Relaxed structures: In0.0625Al0.25Ga0.6875As/In0.0625Al0.25Ga0.6875As0.9375Sb0.0625 on GaAs(001)

Each layer is strained to the substrate's lattice, and an alloy is one quasirandom cell.

A superlattice of the two layers (Al10As46Ga34In4Sb2), relaxed in r2SCAN:
96
Lattice="7.9917 0 0 0 7.9917 0 0 0 34.4347" pbc="T T T"
In 3.996 0 0.691
Ga 3.996 3.992 0.74
Al 0 0.112 0.805
Ga 0 3.918 0.79
As 2.01 3.979 2.184
As 5.982 3.98 2.184
As 1.934 0.022 2.257
As 6.057 0.022 2.256
Ga 2.009 2.019 3.645
Ga 5.982 2.019 3.643
Ga 1.984 5.979 3.608
Ga 6.007 5.979 3.608
As 7.99 2.007 5.037
As 0 5.988 5.033
As 3.996 5.997 5.016
As 3.997 1.998 5.061
Al 0 0.002 6.441
Ga 0 3.996 6.43
Ga 3.995 4.006 6.447
Al 3.994 7.984 6.457
As 1.98 4.005 7.843
As 6.011 4.001 7.842
As 1.99 7.987 7.861
As 6 7.989 7.859
Ga 1.977 2.013 9.257
Ga 6.013 2.011 9.259
Al 1.974 5.985 9.267
Ga 6.015 5.982 9.267
As 3.995 2.071 10.619
As 3.993 5.915 10.617
As 0 1.989 10.716
As 0.001 6.001 10.718
Ga 3.998 3.994 12.091
Ga 7.99 3.996 12.124
In 3.996 7.988 12.158
Al 7.988 7.987 12.156
As 2.016 3.998 13.521
As 5.976 3.996 13.523
As 1.898 7.985 13.665
As 6.09 7.985 13.668
Ga 1.99 2.041 14.988
Ga 6 2.04 14.99
Ga 2.001 5.945 15.007
Ga 5.99 5.945 15.008
As 3.995 1.997 16.393
As 0 2.11 16.389
As 0 5.873 16.394
As 3.995 5.983 16.442
Al 3.995 0.021 17.836
Ga 3.995 3.962 17.839
Ga 0 3.991 17.913
In 0 7.987 17.875
As 2.026 3.972 19.294
As 5.965 3.972 19.294
As 2.112 0.021 19.361
As 5.879 0.021 19.361
Ga 2.105 5.975 20.69
Ga 5.887 5.975 20.69
Ga 2.02 2.013 20.778
Ga 5.973 2.013 20.777
As -0.001 1.995 22.186
As 3.997 2.003 22.213
Sb 0 5.998 22.176
As 3.996 5.986 22.208
Al 3.996 0.002 23.624
Ga 3.996 3.991 23.613
Al 0.002 0.099 23.711
Ga 0.001 3.913 23.689
As 2.021 0.011 25.079
As 5.972 0.013 25.077
As 2.028 3.984 25.058
As 5.964 3.978 25.056
Ga 2.036 2.012 26.488
Ga 5.957 2.009 26.491
Al 2.02 5.981 26.472
Ga 5.976 5.978 26.471
As 0 2.069 27.835
As 0.003 5.915 27.834
As 3.996 1.988 27.938
As 3.996 5.999 27.935
Ga 3.998 3.98 29.338
Ga 7.99 3.992 29.314
Al 3.999 0.01 29.368
In 0 7.987 29.383
As 1.99 3.979 30.74
As 6.003 3.977 30.742
As 2.107 0.017 30.884
As 5.887 0.018 30.887
Ga 2.074 5.947 32.179
Ga 5.919 5.947 32.18
Ga 1.997 2.045 32.257
Ga 5.995 2.045 32.259
As 3.996 2.116 33.645
As 3.996 5.874 33.64
As 0.001 2.008 33.705
Sb 0.001 6.003 33.713
